Relaxed surfaces of Zr2C (Fd-3m)

Miller indices refer to the conventional cell with roughly a = 9.4 Å. A slab's termination, or an adsorbate's site, needn't be the most stable one. Unless it was free, the lattice is the bulk crystal's, which may come from another functional.

A (100) slab (12 C and 24 Zr atoms), relaxed in r2SCAN:
36
Lattice="6.6668 0 0 0 6.6668 0 0 0 26.9129" pbc="T T F"
C 1.667 1.647 7.543
C 1.667 5.019 7.543
Zr 0.141 0 7.683
Zr 3.192 0 7.683
Zr 0.111 3.333 7.682
Zr 3.223 3.333 7.682
Zr 1.667 1.741 9.892
C 0.008 3.333 9.929
C 3.325 3.333 9.929
Zr 1.667 4.926 9.892
Zr 5 1.762 9.964
Zr 5 4.905 9.964
Zr 3.427 3.333 12.211
Zr 6.573 3.333 12.211
Zr 3.432 0 12.343
Zr 6.568 0 12.343
C 5 1.669 12.271
C 5 4.997 12.271
C 0.003 0 14.642
C 3.331 0 14.642
Zr 5 1.568 14.57
Zr 5 5.099 14.57
Zr 1.667 1.573 14.701
Zr 1.667 5.094 14.701
Zr 0.095 0 16.949
Zr 3.238 0 16.949
C 1.667 1.675 16.984
Zr 0.074 3.333 17.021
Zr 3.259 3.333 17.021
C 1.667 4.992 16.984
Zr 1.667 1.777 19.231
Zr 5 1.808 19.23
Zr 1.667 4.89 19.231
Zr 5 4.859 19.23
C 3.353 3.333 19.37
C 6.648 3.333 19.37

A (111) slab (8 C and 16 Zr atoms), relaxed in r2SCAN with the first 12 atoms held:
24
Lattice="6.6668 0 0 -3.3334 5.7736 0 0 0 24.4891" pbc="T T F"
Zr 1.667 0.858 10.148
Zr 5 0.962 10.074
Zr -0.09 3.901 10.148
Zr 3.424 3.901 10.148
C -1.667 4.811 11.546
Zr -1.667 2.991 12.943
Zr -3.243 5.721 12.943
Zr -0.09 5.721 12.943
Zr 1.667 2.887 13.017
C 1.667 0.962 14.267
C 0 3.849 14.267
C 3.333 3.849 14.267
Zr -0.104 1.864 7.529
Zr 3.438 1.864 7.529
Zr 1.667 4.932 7.529
Zr -1.667 4.811 7.586
C -1.667 2.889 8.823
C -3.331 5.772 8.823
C -0.002 5.772 8.823
Zr -1.667 4.811 15.516
Zr 0.091 1.977 15.606
Zr 3.243 1.977 15.606
Zr 1.667 4.707 15.606
C 1.667 2.887 16.678

A (311) slab (16 C and 32 Zr atoms), relaxed in r2SCAN with the first 17 atoms held:
48
Lattice="6.6668 0 0 -3.3334 11.0556 0 0 0 27.1008" pbc="T T F"
C -1.667 8.543 11.764
Zr -0.09 10.078 12.417
Zr 3.424 10.078 12.417
Zr 5 4.632 12.456
Zr 1.667 4.577 12.571
C 1.667 0.503 13.185
C 0 6.03 13.185
C 3.333 6.03 13.185
Zr -1.667 7.483 13.8
Zr 1.667 7.429 13.915
Zr 0.09 1.983 13.954
Zr 3.243 1.983 13.954
C 1.667 3.518 14.607
Zr 0.09 5.052 15.26
Zr 3.243 5.052 15.26
Zr -1.667 10.662 15.298
Zr 1.667 10.607 15.414
C 1.667 10.848 7.783
Zr -0.126 1.093 8.368
Zr 3.46 1.093 8.368
C 5 2.608 8.982
Zr 1.667 9.722 9.578
Zr -0.131 4.037 9.729
Zr 3.464 4.037 9.729
Zr -1.667 9.641 9.742
C -1.667 5.553 10.296
C 3.338 0.011 10.354
C 6.662 0.011 10.354
Zr 1.667 1.434 11.071
Zr 5 1.52 11.082
Zr -0.089 6.981 11.111
Zr 3.423 6.981 11.111
C 0.001 1.016 16.05
C 3.332 1.016 16.05
C 1.667 6.535 16.006
Zr 1.667 2.487 16.63
Zr 5 2.414 16.74
Zr 0.076 8.027 16.732
Zr 3.257 8.027 16.732
C 1.667 9.552 17.424
Zr 3.461 0.023 18.085
Zr 6.54 0.023 18.085
Zr -1.667 5.676 18.126
Zr 1.667 5.654 18.076
C -0.022 7.014 18.851
C 3.355 7.014 18.851
Zr -1.667 8.488 19.294
Zr 1.667 8.442 19.383

A (111) slab (16 C and 32 Zr atoms), relaxed in r2SCAN:
48
Lattice="6.6668 0 0 0 11.5472 0 0 0 25.8868" pbc="T T F"
C 1.667 0.953 7.834
Zr 0.094 1.878 8.897
Zr 3.239 1.878 8.897
Zr 5 4.967 8.921
Zr 3.44 7.636 8.934
Zr 6.561 7.636 8.934
Zr 1.667 10.681 8.903
Zr 1.667 4.816 8.994
Zr 5 10.598 8.987
C 0.003 0 10.226
C 3.33 0 10.226
C 1.667 2.884 10.223
C 0.005 5.776 10.232
C 3.328 5.776 10.232
C 5 8.675 10.223
Zr 1.667 0.966 11.524
Zr 5 6.742 11.494
Zr 5 0.869 11.557
Zr 0.082 3.906 11.552
Zr 3.252 3.906 11.552
Zr 1.667 6.634 11.553
Zr 3.423 9.67 11.554
Zr 6.577 9.67 11.554
C 1.667 4.807 12.945
C 5 10.589 12.942
Zr 1.667 2.98 14.33
Zr 0.09 5.726 14.332
Zr 3.243 5.726 14.332
Zr 5 8.762 14.333
Zr 3.415 11.49 14.334
Zr 6.585 11.49 14.334
Zr 5 2.884 14.363
Zr 1.667 8.654 14.393
C 5 0.965 15.664
C 3.337 3.849 15.661
C 6.664 3.849 15.661
C 1.667 6.721 15.664
C 3.338 9.62 15.655
C 6.662 9.62 15.655
Zr 1.667 4.798 16.9
Zr 5 10.58 16.893
Zr 3.427 1.971 16.99
Zr 6.573 1.971 16.99
Zr 5 4.715 16.984
Zr 0.106 7.76 16.953
Zr 3.227 7.76 16.953
Zr 1.667 10.43 16.965
C 5 2.896 18.053

A (511) slab (24 C and 48 Zr atoms), relaxed in r2SCAN with the first 31 atoms held:
72
Lattice="6.6668 0 0 -3.3334 17.3207 0 0 0 27.2845" pbc="T T F"
C 1.667 4.17 11.619
C 0 12.83 11.619
C 3.333 12.83 11.619
Zr 0.09 5.791 12.012
Zr 3.243 5.791 12.012
Zr -1.667 14.364 11.987
Zr 1.667 14.33 12.11
C 1.667 7.377 12.527
Zr 1.667 0.425 12.943
Zr 0.09 8.964 13.042
Zr 3.243 8.964 13.042
Zr 5 0.39 13.066
C 0 1.925 13.434
C 3.333 1.925 13.434
C 1.667 10.585 13.434
Zr 1.667 3.459 13.801
Zr 0.09 12.206 13.826
Zr 3.243 12.206 13.826
Zr 5 3.424 13.924
C 1.667 13.792 14.341
Zr 1.667 6.84 14.758
Zr 5 6.805 14.881
Zr 0.09 15.379 14.856
Zr 3.243 15.379 14.856
C 0 8.34 15.248
C 3.333 8.34 15.248
C 1.667 17 15.248
Zr -0.09 1.3 15.641
Zr 3.424 1.3 15.641
Zr 1.667 9.874 15.616
Zr -1.667 9.839 15.739
Zr -1.667 15.842 7.72
Zr 1.667 15.84 7.789
C 3.357 0.019 8.009
C 6.644 0.019 8.009
Zr 1.667 1.483 8.557
Zr 5 1.461 8.565
Zr -0.123 13.453 9.438
Zr 3.457 13.453 9.438
Zr 1.667 4.892 9.479
Zr 5 4.905 9.505
C -0.021 6.436 9.756
C 3.355 6.436 9.756
C -1.667 15.069 9.829
Zr 1.667 7.896 10.317
Zr 5 7.861 10.276
Zr -0.077 16.688 10.265
Zr 3.411 16.688 10.265
C 1.667 0.962 10.737
Zr 0.092 2.561 11.217
Zr 3.242 2.561 11.217
Zr -1.667 11.329 11.154
Zr 1.667 11.276 11.268
C 5 2.882 16.218
Zr -0.139 4.498 16.528
Zr 3.473 4.498 16.528
Zr -1.667 13.122 16.583
Zr 1.667 13.218 16.578
C 5 6.043 17.091
C -0.005 14.734 17.052
C 3.339 14.734 17.052
Zr -0.105 7.699 17.411
Zr 3.438 7.699 17.411
Zr 1.667 16.24 17.425
Zr -1.667 16.185 17.601
C -1.667 9.256 18.007
Zr -0.135 10.863 18.302
Zr 3.468 10.863 18.302
C -1.667 12.39 18.841
Zr -0.126 13.987 19.189
Zr 3.459 13.987 19.189
C -1.667 15.366 19.555

A (211) slab (24 C and 48 Zr atoms), relaxed in r2SCAN with the first 36 atoms held:
72
Lattice="6.6668 0 0 0 16.3301 0 0 0 27.4573" pbc="T T F"
Zr 0.09 15.006 11.245
Zr 3.243 15.006 11.245
Zr 3.424 6.767 11.349
Zr 6.576 6.767 11.349
C 0 10.887 11.297
C 3.333 10.887 11.297
Zr 1.667 12.211 12.155
C 1.667 0 12.259
Zr 5 4.193 12.259
C 5 8.165 12.259
Zr 5 12.137 12.259
Zr 1.667 4.119 12.363
C 0 5.443 13.221
C 3.333 5.443 13.221
Zr 3.424 9.563 13.169
Zr 6.576 9.563 13.169
Zr 0.09 1.324 13.274
Zr 3.243 1.324 13.274
Zr 5 6.767 14.079
C 1.667 2.722 14.184
Zr 1.667 6.694 14.184
C 5 10.887 14.184
Zr 1.667 15.08 14.184
Zr 5 15.006 14.288
C 0 0 15.146
C 3.333 0 15.146
Zr 0.09 4.119 15.094
Zr 3.243 4.119 15.094
Zr 3.424 12.211 15.198
Zr 6.576 12.211 15.198
Zr 1.667 1.324 16.004
Zr 5 1.25 16.108
C 1.667 5.443 16.108
Zr 5 9.636 16.108
C 5 13.608 16.108
Zr 1.667 9.563 16.212
Zr 3.455 1.383 7.665
Zr 6.545 1.383 7.665
Zr 5 15.179 8.432
C 5 2.805 8.468
Zr 1.667 15.059 8.532
C 3.339 0.015 9.419
C 6.661 0.015 9.419
Zr 0.098 12.233 9.447
Zr 3.235 12.233 9.447
Zr 3.465 4.078 9.472
Zr 6.535 4.078 9.472
Zr 5 1.357 10.341
C 5 5.487 10.291
Zr 1.667 9.695 10.324
C 1.667 13.62 10.323
Zr 1.667 1.28 10.355
Zr 5 9.582 10.447
Zr 3.421 15.022 17.03
Zr 6.579 15.022 17.03
Zr 0.062 6.776 17.088
Zr 3.271 6.776 17.088
C 3.34 10.894 17.095
C 6.66 10.894 17.095
C 5 16.22 17.739
Zr 5 12.205 17.929
Zr 1.667 4.21 17.973
Zr 5 4.2 18.022
C 1.667 8.167 18.036
Zr 1.667 12.129 18.062
C 3.344 5.378 18.992
C 6.656 5.378 18.992
Zr 0.096 9.544 18.966
Zr 3.237 9.544 18.966
Zr 1.667 6.709 19.749
Zr 5 6.681 19.73
C 1.667 10.766 19.676

A (511) slab (24 C and 48 Zr atoms), relaxed in r2SCAN with the first 28 atoms held:
72
Lattice="6.6668 0 0 -3.3334 17.3207 0 0 0 25.47" pbc="T T F"
Zr -0.09 10.282 10.614
Zr 3.424 10.282 10.614
Zr 1.667 1.5 10.712
C -1.667 11.868 11.129
Zr 5 4.916 11.546
Zr -0.09 13.454 11.644
Zr 3.424 13.454 11.644
Zr 1.667 4.881 11.669
C 0 6.415 12.036
C 3.333 6.415 12.036
C -1.667 15.075 12.036
Zr 5 7.949 12.404
Zr -0.09 16.697 12.428
Zr 3.424 16.697 12.428
Zr 1.667 7.915 12.527
C 1.667 0.962 12.943
Zr -1.667 11.331 13.36
Zr 0.09 2.549 13.458
Zr 3.243 2.549 13.458
Zr 1.667 11.296 13.483
C 1.667 4.17 13.851
C 0 12.83 13.851
C 3.333 12.83 13.851
Zr 0.09 5.791 14.243
Zr 3.243 5.791 14.243
Zr -1.667 14.364 14.218
Zr 1.667 14.33 14.341
C 1.667 7.377 14.758
C 1.667 16.698 7.705
Zr -0.121 0.733 8.092
Zr 3.454 0.733 8.092
Zr -1.667 9.441 8.09
Zr 1.667 9.494 8.096
C 0.013 10.953 8.357
C 3.32 10.953 8.357
C 5 2.332 8.467
Zr -1.667 12.41 8.945
Zr 1.667 12.376 8.942
Zr -0.13 3.865 8.959
Zr 3.464 3.865 8.959
C 5 5.446 9.268
Zr 1.667 15.83 9.645
Zr -0.09 7.009 9.825
Zr 3.424 7.009 9.825
Zr -1.667 15.776 9.88
C 5 8.634 10.193
C 0.018 17.307 10.217
C 3.316 17.307 10.217
Zr 5 1.586 10.695
Zr 1.667 0.425 15.175
Zr 5 0.368 15.196
Zr 0.068 8.971 15.246
Zr 3.265 8.971 15.246
C -0.005 1.94 15.649
C 3.338 1.94 15.649
C 1.667 10.608 15.685
Zr 1.667 3.474 16.024
Zr 0.092 12.239 16.064
Zr 3.241 12.239 16.064
Zr 5 3.399 16.165
C 1.667 13.803 16.628
Zr 1.667 6.823 16.941
Zr 5 6.833 16.937
Zr 0.134 15.399 16.921
Zr 3.2 15.399 16.921
C 1.667 16.936 17.449
C -0.014 8.278 17.505
C 3.347 8.278 17.505
Zr -0.136 1.233 17.74
Zr 3.469 1.233 17.74
Zr -1.667 9.73 17.784
Zr 1.667 9.795 17.776

A (221) slab (28 C and 56 Zr atoms), relaxed in r2SCAN with the first 36 atoms held:
84
Lattice="6.6668 0 0 0 20.0003 0 0 0 28.2928" pbc="T T F"
Zr 0.09 3.394 12.193
Zr 3.243 3.394 12.193
C 5 8.333 12.214
Zr 0.09 13.273 12.235
Zr 3.243 13.273 12.235
C 5 18.334 12.214
Zr 1.667 6.021 12.936
Zr 5 6.141 12.893
C 0 11.111 13
C 3.333 11.111 13
Zr 1.667 16.081 13.106
Zr 5 16.202 13.064
C 1.667 3.889 13.785
Zr 3.424 8.949 13.764
Zr 6.576 8.949 13.764
C 1.667 13.889 13.785
Zr 3.424 18.829 13.807
Zr 6.576 18.829 13.807
Zr 5 11.577 14.507
Zr 1.667 11.697 14.465
Zr 1.667 1.757 14.635
C 0 16.667 14.571
C 3.333 16.667 14.571
Zr 5 1.637 14.678
Zr 0.09 14.505 15.336
Zr 3.243 14.505 15.336
Zr 0.09 4.384 15.378
Zr 3.243 4.384 15.378
C 5 9.445 15.357
C 5 19.445 15.357
Zr 5 17.253 16.036
C 0 2.222 16.143
C 3.333 2.222 16.143
Zr 1.667 17.132 16.079
Zr 1.667 7.192 16.249
Zr 5 7.313 16.206
C 1.667 1.407 7.805
Zr 1.667 19.451 8.502
Zr 5 19.503 8.524
Zr 0.101 2.094 9.092
Zr 3.233 2.094 9.092
C 5 7.133 9.364
Zr 5 5.092 9.917
C 0.006 19.99 9.927
C 3.328 19.99 9.927
Zr 1.667 4.958 9.968
C 1.667 2.779 10.632
Zr 3.427 7.724 10.644
Zr 6.574 7.724 10.644
Zr 3.458 17.82 10.639
Zr 6.542 17.82 10.639
C 1.667 12.666 10.963
Zr 5 0.475 11.428
Zr 1.667 0.558 11.417
C 0.006 5.555 11.406
C 3.327 5.555 11.406
Zr 5 10.516 11.535
Zr 1.667 10.635 11.489
Zr 3.455 0.063 16.901
Zr 6.545 0.063 16.901
C 1.667 4.997 16.927
Zr 3.413 9.933 16.933
Zr 6.587 9.933 16.933
C 1.667 15.024 16.95
Zr 5 2.695 17.614
Zr 1.667 2.813 17.595
C 0 7.775 17.712
C 3.334 7.775 17.712
Zr 5 12.729 17.74
Zr 1.667 12.821 17.698
Zr 0.104 5.627 18.447
Zr 3.23 5.627 18.447
C 5 10.546 18.464
Zr 0.105 15.506 18.55
Zr 3.228 15.506 18.55
Zr 1.667 8.222 19.196
Zr 5 8.372 19.161
C 0 13.31 19.206
C 3.333 13.31 19.206
Zr 3.437 11.161 19.995
Zr 6.563 11.161 19.995
C 1.667 15.731 19.987
Zr 5 13.76 20.622
Zr 1.667 13.767 20.656

A (331) slab (20 C and 40 Zr atoms), relaxed in r2SCAN with the first 26 atoms held:
60
Lattice="6.6668 0 0 3.3334 14.5299 0 0 0 27.3639" pbc="T T F"
Zr 3.424 8.474 11.738
Zr 6.576 8.474 11.738
Zr 1.667 1.23 11.826
Zr 5 1.106 11.855
C 8.333 13.383 12.293
Zr 8.333 11.13 12.732
Zr 3.243 3.762 12.849
Zr 6.757 3.762 12.849
Zr 5 11.006 12.761
C 3.333 1.529 13.375
C 6.667 1.529 13.375
C 5 8.794 13.375
Zr 3.243 13.827 13.901
Zr 6.757 13.827 13.901
Zr 1.667 6.459 14.018
Zr 5 6.583 13.989
C 1.667 4.206 14.456
Zr 5 1.829 14.924
Zr 1.667 1.953 14.895
Zr 3.424 9.115 15.012
Zr 6.576 9.115 15.012
C 3.333 6.883 15.538
C 6.667 6.883 15.538
C 8.333 14.147 15.538
Zr 3.243 4.651 16.064
Zr 6.757 4.651 16.064
Zr 1.667 5.059 7.634
Zr 5 5.059 7.67
C 1.667 3.035 8.092
Zr 3.439 7.581 8.567
Zr 6.561 7.581 8.567
C 3.333 5.36 9.125
C 6.667 5.36 9.125
Zr 3.229 3.105 9.544
Zr 6.772 3.105 9.544
Zr 5 10.269 9.7
Zr 8.333 10.405 9.692
C 5 8.028 10.153
Zr 5 5.781 10.646
Zr 1.667 5.684 10.677
Zr 3.213 12.938 10.693
Zr 6.787 12.938 10.693
C 1.667 3.418 11.187
C 3.335 10.71 11.206
C 6.665 10.71 11.206
Zr 5 11.847 16.089
Zr 8.333 11.932 16.085
C 5 9.557 16.628
Zr 1.667 7.198 17.077
Zr 5 7.324 17.051
Zr 6.791 14.487 17.159
Zr 9.876 14.487 17.159
C 1.667 5.124 17.396
C 3.339 12.251 17.632
C 6.662 12.251 17.632
Zr 3.434 10.066 18.232
Zr 6.567 10.066 18.232
Zr 5 12.632 19.105
Zr 8.333 12.587 19.077
C 5 10.611 19.586

A (531) slab (28 C and 56 Zr atoms), relaxed in r2SCAN with the first 36 atoms held:
84
Lattice="11.5472 0 0 -1.9245 11.3857 0 0 0 28.0506" pbc="T T F"
Zr 10.533 0.752 11.807
Zr 4.759 0.91 11.893
Zr 3.745 6.488 11.915
Zr 9.623 6.453 11.98
C 2.887 4.392 12.281
C 8.66 4.392 12.281
C 7.698 10.084 12.281
Zr 2.029 2.295 12.647
Zr 7.698 2.33 12.582
Zr 1.014 7.873 12.669
Zr 6.788 8.032 12.755
C 0 5.855 13.078
Zr 4.759 3.679 13.401
Zr 10.533 3.838 13.487
Zr 9.518 9.416 13.509
Zr 3.849 9.381 13.573
C 3.849 1.627 13.875
C 2.887 7.319 13.875
C 8.66 7.319 13.875
Zr 7.802 5.222 14.241
Zr 1.925 5.258 14.176
Zr 6.788 10.801 14.262
Zr 1.014 10.959 14.349
C 5.774 8.783 14.671
Zr -1.014 6.607 14.994
Zr 5.669 0.958 15.102
Zr 4.759 6.766 15.081
Zr 0 0.923 15.167
C 9.623 4.554 15.468
C 2.887 10.247 15.468
C 8.66 10.247 15.468
Zr 2.029 8.15 15.834
Zr 7.698 8.185 15.77
Zr 2.939 2.343 15.856
Zr 8.712 2.501 15.942
C 1.925 0.325 16.265
C 1.945 0.958 7.772
Zr -0.853 10.495 8.116
Zr 3.727 0.498 8.817
Zr 9.694 0.6 8.895
C 0.987 9.805 9.168
C 7.674 4.026 9.336
Zr 1.024 1.929 9.441
Zr 6.764 2.157 9.629
Zr 0.13 7.801 9.642
C -1.903 11.341 9.919
Zr 9.522 3.573 10.274
Zr 2.769 9.192 10.35
Zr 8.563 9.361 10.312
Zr 3.831 3.501 10.392
C 1.967 7.141 10.64
C 2.877 1.452 10.686
C 8.665 1.464 10.668
Zr 6.826 4.981 11.017
Zr -0.002 10.716 11.112
Zr 5.872 10.768 11.074
Zr 1.005 5.122 11.175
C 5.77 2.961 11.474
Zr -0.07 3.86 16.624
Zr 4.762 9.551 16.596
Zr -1 9.689 16.641
Zr 5.8 3.862 16.714
C 10.582 1.764 17.044
C 4.83 1.792 17.065
C 3.861 7.498 17.085
Zr 1.94 11.11 17.34
Zr 8.758 5.284 17.442
Zr 2.935 5.381 17.41
Zr 7.834 11.049 17.41
C 7.744 3.284 17.869
Zr 0.886 1.045 18.159
Zr 0.044 6.678 18.242
Zr 6.682 1.276 18.263
Zr 5.647 6.849 18.341
C 4.818 4.741 18.603
C 10.623 4.715 18.633
Zr 9.697 2.666 18.898
Zr 4.011 2.65 19.002
Zr 2.887 8.15 19.007
C 1.855 6.132 19.359
Zr 1.004 4.055 19.547
Zr 6.679 4.054 19.637
C 4.538 7.385 20.085
Zr 3.713 5.523 20.421

A (110) slab (16 C and 32 Zr atoms), relaxed in r2SCAN:
48
Lattice="6.6668 0 0 0 9.4282 0 0 0 28.3335" pbc="T T F"
Zr 1.667 0.012 7.732
Zr 5 0.02 7.699
C 5 7.372 7.681
Zr 3.441 7.111 9.121
Zr 6.559 7.111 9.121
Zr 0.122 2.292 9.182
Zr 3.211 2.292 9.182
C 0 9.411 9.21
C 3.334 9.411 9.21
Zr 1.667 0.042 10.791
C 1.667 2.339 10.836
C 5 7.038 10.787
Zr 5 9.373 10.791
Zr 1.667 4.641 10.949
Zr 5 4.735 10.929
Zr 0.09 2.408 12.51
Zr 3.243 2.408 12.51
C 3.339 4.697 12.52
C 6.661 4.697 12.52
Zr 3.427 6.988 12.481
Zr 6.573 6.988 12.481
Zr 1.667 4.635 14.092
Zr 5 4.771 14.088
Zr 1.667 0.057 14.245
C 1.667 2.346 14.182
C 5 7.06 14.151
Zr 5 9.349 14.242
Zr 3.423 7.122 15.824
Zr 6.577 7.122 15.824
C 0.006 9.412 15.814
C 3.327 9.412 15.814
Zr 0.093 2.274 15.852
Zr 3.24 2.274 15.852
Zr 1.667 0.021 17.404
Zr 5 9.356 17.384
C 1.667 2.324 17.547
Zr 1.667 4.659 17.542
Zr 5 4.756 17.543
C 5 7.053 17.498
C 0 4.697 19.123
C 3.333 4.697 19.123
Zr 0.108 2.397 19.212
Zr 3.225 2.397 19.212
Zr 3.456 7.006 19.152
Zr 6.545 7.006 19.152
Zr 1.667 4.734 20.635
Zr 5 4.726 20.601
C 1.667 2.658 20.652
